Relaxed structures: amorphous Zn52Ge30Ga12Al6 oxide

A learned potential made each cell by melting and quenching, and DFT then relaxed it at 0 K.

A cell of the glass, with its volume free (Al3Ga5Ge12O57Zn21), relaxed in r2SCAN+rVV10:
98
Lattice="10.6833 0 0 0 10.6833 0 0 0 10.6833" pbc="T T T"
Ge 10.659 1.888 0.112
Al 8.625 10.02 0.145
O 9.25 0.961 0.368
O 10.116 3.556 0.441
Ga 10.564 7.936 0.43
O 10.483 6.127 0.486
Zn 8.079 3.023 0.555
O 4.474 9.777 0.682
Zn 5.222 0.993 0.756
O 4.017 2.623 0.804
O 1.674 8.269 0.791
O 1.494 1.481 0.913
O 3.219 5.96 0.871
O 7.133 9.997 1.039
Zn 7.451 5.854 1.25
O 6.014 7.238 1.291
Ge 5.849 8.942 1.492
O 6.042 4.535 1.611
O 9.636 9.129 1.609
Ge 2.281 7.024 1.888
Zn 10.242 4.909 2.05
Zn 4.799 5.94 2.226
O 7.87 2.445 2.358
Zn 3.491 3.096 2.589
O 5.286 1.554 2.746
O 8.694 5.878 2.693
Zn 1.711 0.713 2.805
O 1.062 6.178 2.945
Zn 6.175 3.374 3.109
O 3.422 7.625 3.063
O 10.186 0.896 3.169
O 5.813 9.285 3.246
Ge 10.098 9.779 3.185
O 1.125 9.494 3.405
O 4.268 4.571 3.476
Ge 5.088 0.111 3.674
Ge 8.962 2.152 3.655
O 3.343 10.545 3.741
O 2.2 2.317 3.83
O 9.965 3.657 3.784
Ga 8.529 5.162 4.37
Ga 2.811 8.85 4.387
O 9.015 9.317 4.446
O 7.165 3.969 4.632
Ge 1.166 6.228 4.758
Zn 0.9 3.221 4.966
O 8.191 1.56 5.112
O 5.438 0.532 5.349
Zn 3.962 4.747 5.327
O 10.159 6.072 5.303
Zn 3.303 1.695 5.371
O 1.977 4.84 5.392
O 7.549 6.514 5.373
O 1.875 7.642 5.522
Zn 9.005 7.769 5.523
O 4.217 8.761 5.768
Zn 8.482 10.543 5.91
Zn 6.7 2.715 6.029
O 4.505 3.03 6.024
O 4.845 6.096 6.421
O 2.332 0.49 6.459
Ge 5.397 9.872 6.518
O 10.634 3.002 6.555
O 7.058 9.342 6.646
Ge 6.546 5.975 6.72
O 9.893 0.209 7.231
Zn 3.661 7.506 7.168
O 7.016 4.368 7.346
O 9.782 8.086 7.259
Zn 10.631 6.355 7.49
O 6.163 1.598 7.579
Ge 10.133 1.885 7.718
Zn 4.626 2.977 7.93
Ge 2.945 0.194 8.036
O 4.559 10.064 8.059
O 7.314 6.705 8.195
Zn 0.144 9.45 8.191
Zn 8.065 8.541 8.259
O 8.629 2.367 8.577
O 9.715 5.01 8.576
Al 7.997 5.034 8.691
Ge 7.244 1.285 8.893
O 3.406 1.659 8.912
O 1.305 6.18 8.852
O 1.923 9.761 8.93
O 3.763 7.314 9.032
O 0.566 1.777 9.125
O 4.362 4.424 9.141
O 7.717 10.314 9.206
Ga 3.009 5.666 9.586
O 9.635 8.853 9.828
Al 0.27 4.998 9.853
O 1.797 4.118 10.128
Zn 3.224 8.774 10.149
O 6.51 2.012 10.343
Ga 2.616 2.523 10.335
O 7.55 4.697 10.312
Zn 5.484 3.96 10.586

A cell of the glass, with its volume free (Al2Ga4Ge13O57Zn22), relaxed in r2SCAN+rVV10:
98
Lattice="10.4961 0 0 0 10.4961 0 0 0 10.4961" pbc="T T T"
Ge 2.205 0.383 0.13
O 2.663 4.671 0.412
O 6.734 6.87 0.356
Zn 5.36 10.054 0.391
Zn 2.733 7.77 0.617
O 3.828 0.802 0.697
O 7.948 3.621 0.738
Zn 0.993 3.778 0.696
Zn 4.4 2.559 0.947
Zn 6.595 4.99 0.897
Zn 10.363 7.025 1.121
Al 7.383 2.021 1.152
Ge 8.347 9.797 1.173
O 4.325 8.561 1.322
O 8.762 0.963 1.395
O 1.764 9.753 1.406
O 1.626 6.837 1.941
O 9.537 8.727 1.865
O 6.716 9.688 1.858
Zn 3.772 4.982 2.011
Zn 5.845 7.523 2.012
O 6.005 2.162 2.228
O 9.344 5.996 2.441
O 0.613 3.506 2.543
O 5.617 5.519 2.502
O 3.561 3.069 2.745
Zn 3.473 9.69 2.745
Zn 0.466 9.739 2.894
Ge 10.196 4.761 3.322
Ge 4.886 2.054 3.61
Zn 1.925 2.233 3.583
Zn 8.947 7.665 3.617
O 3.189 5.633 3.724
Ge 1.938 6.94 3.722
O 6.905 7.661 3.692
O 3.631 0.791 3.812
O 0.541 0.891 3.911
Zn 6.901 9.661 3.884
O 3.197 8.244 4.036
O 0.564 8.125 4.053
Zn 6.305 5.891 4.322
O 8.778 9.768 4.416
O 6.172 0.969 4.549
O 8.988 4.248 4.482
O 0.761 5.574 4.496
O 5.251 3.279 4.89
Ge 9.77 0.57 5.143
Ga 3.946 4.633 5.073
Zn 4.35 7.897 5.512
O 8.892 7.09 5.563
O 8.892 1.889 5.749
Zn 7.287 2.872 5.664
O 2.505 3.574 5.656
O 4.936 6.042 5.821
Ge 8.865 5.352 5.891
O 5.983 9.227 5.892
O 7.177 4.87 6.022
Zn 0.445 7.915 5.972
Ge 5.648 0.456 6.155
O 1.992 6.651 6.342
O 0.292 10.109 6.324
Ga 1.347 4.846 6.425
Zn 7.696 8.37 6.532
O 3.972 0.551 6.796
Zn 2.745 2.203 7.142
O 10.084 5.017 7.099
O 6.485 1.542 7.277
O 3.728 8.35 7.32
O 0.907 2.184 7.502
O 8.363 9.96 7.519
Zn 6.096 5.645 7.638
O 10.312 7.969 7.83
Ge 10.097 9.686 7.918
Ga 2.856 6.85 8.023
O 7.274 7.197 8.034
Ge 4.009 9.827 8.157
O 2.009 4.938 8.277
O 3.931 2.975 8.453
O 7.18 4.272 8.642
O 4.39 5.898 8.64
Ga 7.43 0.554 8.711
Zn 0.32 6.164 8.809
O 8.776 1.979 8.94
Zn 5.835 2.87 8.89
O 5.572 9.851 8.916
Ge 0.113 1.99 9.014
O 2.571 10.146 9.065
O 0.05 0.121 9.313
Ge 3.533 4.487 9.347
O 1.875 7.304 9.528
Al 8.525 3.678 9.558
O 10.292 3.784 9.673
Ge 7.852 7.431 9.657
O 9.347 6.544 10.031
O 8.085 9.229 9.99
O 6.546 1.366 10.188
O 1.353 1.914 10.441
O 5.059 4.03 10.47

A cell of the glass, with its volume free (Al2Ga6Ge12O57Zn21), relaxed in r2SCAN+rVV10:
98
Lattice="10.5854 0 0 0 10.5854 0 0 0 10.5854" pbc="T T T"
O 8.859 2.273 0.087
O 10.381 9.473 0.182
O 5.864 0.936 0.343
O 9.233 6.596 0.358
Ga 5.778 9.677 0.599
O 2.872 4.7 0.827
Zn 3.103 0.231 0.922
Zn 7.147 2.292 1.01
Zn 10.218 3.368 0.978
O 3.75 2.019 1.13
O 7.388 9.008 1.131
Zn 3.225 6.668 1.28
O 4.268 9.321 1.549
Zn 0.564 9.192 1.948
O 1.011 2.493 2.006
Ga 2.744 3.326 2.029
Ga 8.742 6.125 2.051
O 1.615 7.597 2.089
O 8.899 4.284 2.219
O 1.898 0.018 2.372
O 7.34 2.118 2.873
Zn 7.506 8.769 2.975
O 3.818 6.351 3.109
O 7.365 6.823 3.13
Ge 0.75 1.165 3.244
O 9.952 6.846 3.314
Zn 3.625 9.691 3.315
O 3.94 3.546 3.444
O 1.577 4.919 3.373
O 10.26 10.242 3.427
Ge 1.134 6.645 3.474
Zn 5.55 2.341 3.705
Ge 8.402 3.384 3.736
Zn 5.539 6.925 3.831
O 9.763 2.158 4.004
O 4.554 0.699 4.216
Ge 3.455 5.029 4.309
O 7.263 10.034 4.265
O 1.801 1.861 4.527
O 6.815 3.852 4.488
O 4.976 8.647 4.578
Zn 8.757 0.512 4.72
Zn 0.734 3.723 4.888
Zn 8.86 6.524 4.93
O 9.361 4.467 5.036
O 2.37 9.848 4.957
O 1.589 7.295 5.052
Zn 0.51 9.301 5.18
O 4.818 5.705 5.303
Ge 5.812 10.137 5.377
Ge 3.094 0.858 5.596
O 2.393 4.692 5.726
O 9.66 8.11 5.848
O 6.613 1.205 5.917
Ga 6.36 4.945 5.905
Zn 3.478 8.479 5.884
O 10.14 0.258 6.074
O 4.024 2.478 6.127
O 7.485 6.313 6.2
O 4.336 10.391 6.555
Zn 1.796 6.234 6.846
O 6.627 9.287 6.83
Ge 5.566 2.173 6.914
O 0.54 3.262 6.907
Zn 9.188 4.061 7.004
O 2.022 1.12 7.084
Ge 0.259 1.502 7.06
Zn 2.636 3.307 7.287
O 6.244 3.73 7.283
O 8.936 2.119 7.542
O 3.268 7.564 7.497
Ge 9.867 7.891 7.548
Zn 6.759 7.487 7.575
O 0.083 6.328 7.91
O 0.596 8.996 8.019
Ga 6.397 10.319 8.338
O 2.734 5.093 8.393
O 5.654 6.155 8.425
O 5.505 1.422 8.514
Al 3.954 6.36 8.636
O 8.473 7.872 8.579
O 8.515 4.697 8.682
O 0.118 1.019 8.932
Zn 6.647 4.639 9.075
Zn 3.589 8.844 9.08
Ge 8.91 1.451 9.154
O 8.039 10.541 9.188
O 3.272 2.802 9.282
O 5.478 9.166 9.417
Ge 0.777 9.999 9.431
Ga 9.867 5.57 9.502
O 2.452 10.21 9.785
Al 2.28 4.222 9.859
O 0.513 4.29 10.079
O 3.512 7.167 10.106
Ge 4.746 2.233 10.184
Zn 8.646 8.556 10.376
O 5.948 3.513 10.473

A cell of the glass, with its volume free (Al3Ga5Ge12O57Zn21), relaxed in r2SCAN+rVV10:
98
Lattice="10.7838 0 0 0 10.7838 0 0 0 10.7838" pbc="T T T"
O 0.539 2.107 0.155
Zn 4.828 0.493 0.438
O 5.141 7.085 0.389
O 6.761 4.48 0.822
O 7.427 9.05 0.847
O 0.984 10.461 0.803
Ga 10.003 1.054 0.938
Zn 8.523 5.284 0.869
O 2.321 7.847 0.988
O 8.315 2.276 1.13
O 3.171 4.235 1.196
O 10.451 8.129 1.299
Ge 5.829 8.332 1.405
Zn 2.2 5.894 1.466
O 10.1 4.3 1.613
O 4.632 9.609 1.712
Ge 1.226 8.992 1.767
O 4.961 1.87 2.074
Zn 8.576 8.155 2.333
Ga 4.037 3.443 2.62
O 10.132 1.471 2.731
Zn 6.796 2.14 2.674
Ge 9.365 3.057 2.748
O 8.865 6.224 2.691
O 6.605 7.553 2.765
O 6.903 0.166 3.036
Zn 4.9 0.045 3.09
O 1.263 6.058 3.095
Zn 6.805 5.574 3.2
Ge 10.419 5.61 3.338
O 7.807 3.565 3.392
O 1.374 9.246 3.44
O 5.134 4.567 3.497
O 9.218 9.233 3.867
O 2.94 2.68 4.024
O 10.351 3.954 4.103
Ge 8.031 10.447 4.24
Zn 0.223 8.504 4.749
O 4.321 0.304 4.825
Zn 1.206 3.21 4.827
O 8.504 1.234 4.871
O 10.215 6.57 4.976
O 6.964 5.813 5.201
Ge 3.814 1.907 5.378
Zn 5.473 4.585 5.399
O 7.17 9.783 5.687
Ga 8.516 6.293 5.872
O 0.309 1.785 6.021
O 5.096 2.822 6.141
Zn 5.378 10.226 6.141
Ge 9.439 1.372 6.315
O 1.807 4.293 6.339
O 1.109 9.081 6.415
Zn 0.409 5.626 6.487
Zn 1.443 0.119 6.644
O 4.325 5.708 6.553
O 2.751 1.493 6.679
O 8.682 7.739 6.976
O 9.343 5.147 7.126
Al 8.176 9.374 7.068
O 9.468 10.561 7.094
O 8.529 2.402 7.387
O 5.164 8.487 7.383
Al 2.902 5.162 7.591
Zn 1.52 2.682 7.724
O 1.679 6.483 7.652
Ge 5.12 6.755 7.724
O 5.029 0.379 7.776
Ga 1.601 8.259 7.979
Zn 4.783 2.287 8.116
Ge 9.263 3.767 8.2
O 3.121 3.634 8.521
O 6.568 6.171 8.512
O 1.02 0.547 8.596
Al 4.604 9.713 8.615
O 0.134 3.646 8.692
Zn 8.115 7.259 8.804
O 7.775 9.328 8.775
O 3.934 6.208 8.982
O 2.996 9.054 8.951
Zn 10.242 10.263 8.991
O 0.164 8.381 9.229
O 5.587 3.356 9.646
O 8.375 3.849 9.693
O 5.535 9.696 10.084
Zn 5.682 5.422 10.215
Ga 1.717 0.821 10.286
O 3.435 1.366 10.286
O 9.038 6.606 10.315
Zn 3.504 7.674 10.293
Ge 7.358 10.236 10.266
O 6.637 1.129 10.378
Zn 3.619 3.348 10.361
Ge 10.671 7.223 10.549
O 9.129 10.763 10.478
Ge 7.118 2.926 10.62
O 0.946 5.828 10.638
Zn 0.34 3.968 10.663

A cell of the glass, with its volume free (Al3Ga5Ge12O58Zn22), relaxed in r2SCAN+rVV10:
100
Lattice="10.7933 0 0 0 10.7933 0 0 0 10.7933" pbc="T T T"
O 7.695 7.467 0.096
O 5.358 9.249 0.131
O 1.891 7.637 0.242
O 4.899 6.533 0.266
Zn 6.658 10.629 0.339
Ga 8.661 5.684 0.391
O 10.285 10.044 0.626
O 6.365 1.856 0.749
O 7.316 4.455 0.722
O 10.32 4.667 0.718
Ga 0.805 6.028 0.651
Al 2.253 0.804 0.773
O 4 1.019 0.847
Zn 5.431 4.78 0.778
Zn 0.259 3.047 1.197
O 9.392 1.821 1.337
Zn 9.012 8.402 1.489
Zn 7.901 2.938 1.713
O 7.608 9.8 1.842
O 2.174 10.083 1.832
O 1.185 1.582 2.028
Ge 4.981 1.805 2.063
Zn 2.182 8.166 2.112
O 8.703 6.416 2.232
O 4.966 3.583 2.332
O 1.126 6.503 2.49
Zn 0.248 10.541 2.499
O 1.756 3.936 2.968
O 10.245 8.844 3.048
O 6.203 1.021 3.198
O 5.031 9.227 3.221
Ge 6.574 10.017 3.216
O 3.73 1.427 3.487
Zn 3.33 10.262 3.461
Ga 2.053 2.241 3.586
Ge 7.953 5.594 3.573
O 8.291 3.824 3.672
Ge 1.861 5.501 3.733
O 6.221 5.818 3.671
O 3.581 5.939 3.804
Ga 4.861 4.623 3.934
O 2.669 8.463 4.047
O 1.188 0.061 4.333
Zn 4.485 7.687 4.395
Zn 8.984 8.349 4.427
Zn 0.935 8.816 4.6
O 7.492 9.581 4.638
O 9.707 1.615 4.929
Zn 5.349 1.902 5
O 8.648 6.458 4.969
Al 8.539 2.876 5.205
O 4.35 3.511 5.273
O 1.503 2.441 5.381
O 1.186 5.645 5.356
Ge 0.407 1.04 5.572
O 7.128 2.055 5.75
O 10.329 8.669 5.824
Zn 7.165 0.118 5.996
O 5.143 0.24 6.038
Zn 10.094 5.66 6
O 5.277 7.768 6.104
Zn 2.973 3.112 6.54
O 9.063 3.938 6.586
Zn 6.958 7.119 6.917
O 0.363 0.157 7.098
O 6.599 5.238 7.071
Zn 1.871 5.866 7.302
Ge 9.834 9.451 7.305
O 8.533 10.627 7.264
Ge 4.33 0.373 7.559
O 2.952 1.434 7.581
Al 4.464 7.966 7.619
O 0.025 6.129 7.736
O 8.598 7.916 7.676
Ge 7.861 4.429 7.87
O 2.386 4.084 8.085
O 3.18 6.923 8.125
O 3.844 9.563 8.07
Zn 8.578 1.396 8.344
Zn 1.311 1.035 8.7
O 7.402 2.917 8.73
O 5.855 7.691 8.673
O 10.654 8.745 8.706
Ge 9.73 7.03 8.78
O 5.305 0.819 8.984
O 8.624 5.495 9.109
O 10.296 1.468 9.394
Ga 5.913 2.382 9.766
Ge 2.791 3.695 9.754
O 8.025 0.309 9.954
O 4.576 3.652 10.02
Zn 3.263 6.697 10.013
Zn 3.938 10.101 10.059
O 2.086 10.61 10.055
Zn 0.868 9.095 10.315
O 1.905 2.351 10.434
Ge 6.059 7.703 10.406
O 10.119 7.006 10.567
O 2.313 5.094 10.699
Ge 9.508 0.696 10.782

A cell of the glass, with its volume free (Al2Ga4Ge13O56Zn21), relaxed in r2SCAN+rVV10:
96
Lattice="10.5916 0 0 0 10.5916 0 0 0 10.5916" pbc="T T T"
O 3.357 7.395 0.037
O 5.072 3.987 0.486
Zn 6.785 4.87 0.505
O 1.8 10.421 0.677
Zn 1.833 8.248 0.774
Zn 4.856 7.365 0.979
O 2.442 4.664 1.059
Ge 5.003 10.408 1.143
Ge 10.464 10.375 1.074
O 5.834 1.33 1.163
Ge 7.919 8.704 1.176
O 6.129 9.031 1.173
Zn 7.739 1.576 1.264
O 8.579 10.358 1.336
O 10.558 8.623 1.379
O 8.972 3.198 1.462
O 6.396 6.399 1.499
Ge 3.841 3.796 1.739
O 9.97 5.559 2.118
O 3.368 2.254 2.252
O 0.223 0.937 2.384
Ga 1.265 5.148 2.351
O 3.847 10.033 2.427
O 1.567 6.932 2.608
Zn 2.204 0.867 2.746
O 8.388 7.944 2.736
Ge 8.843 4.361 2.844
O 7.131 4.53 2.94
Ga 10.272 7.493 2.944
O 4.597 7.258 3.015
O 4.518 4.609 3.238
Ge 5.86 5.885 3.154
O 7.632 1.619 3.319
Zn 9.564 1.69 3.71
Ga 4.63 8.956 3.702
O 1.537 4.284 3.957
O 0.659 8.675 4.078
O 6.209 9.819 4.103
O 9.613 3.632 4.241
Ge 6.424 1.031 4.422
Zn 2.213 7.365 4.409
Zn 7.489 8.298 4.422
O 2.066 0.388 4.714
O 4.886 1.758 4.716
O 9.897 6.33 4.667
O 6.544 6.524 4.693
Zn 3.908 3.62 4.917
O 9.729 0.29 5.016
Ge 0.337 4.891 5.142
O 3.676 8.474 5.199
Ge 0.682 10.03 5.174
O 1.614 6.128 5.853
Zn 3.436 0.949 6.014
O 7.209 1.011 6.024
O 8.412 8.836 5.971
O 4.353 5.368 6.12
Zn 9.999 7.583 6.213
O 2.915 2.777 6.325
Al 5.988 5.955 6.299
Ge 8.588 10.546 6.507
O 10.397 4.308 6.739
O 0.535 9.111 6.661
Ge 4.42 8.524 6.844
O 6.994 4.738 7.018
Al 2.934 5.922 6.996
O 4.649 10.236 6.981
O 5.913 7.57 7.15
Zn 8.787 5.167 7.346
O 9.656 1.093 7.367
O 3.182 7.583 7.64
Zn 6.107 0.631 7.815
O 9.107 6.963 7.84
Zn 3.519 3.047 8.077
O 7.68 10.132 8.121
O 2.183 0.056 8.248
Zn 7.658 8.215 8.214
Zn 1.571 8.844 8.266
O 5.413 2.354 8.358
Zn 0.837 3.98 8.358
O 2.593 4.859 8.362
Zn 6.985 3.42 8.484
Ge 9.405 1.232 9.076
O 10.472 2.643 9.428
O 1.034 7.654 9.58
O 7.896 1.879 9.72
O 7.989 4.633 9.676
Zn 9.861 6.997 9.704
Ge 2.621 0.533 9.83
O 3.006 2.25 9.829
O 0.168 5.211 9.943
O 10.207 10.521 9.906
Zn 2.19 5.976 9.977
O 4.279 10.419 10.135
Zn 4.994 2.207 10.243
O 8.179 7.851 10.273
Ga 9.555 3.926 10.432
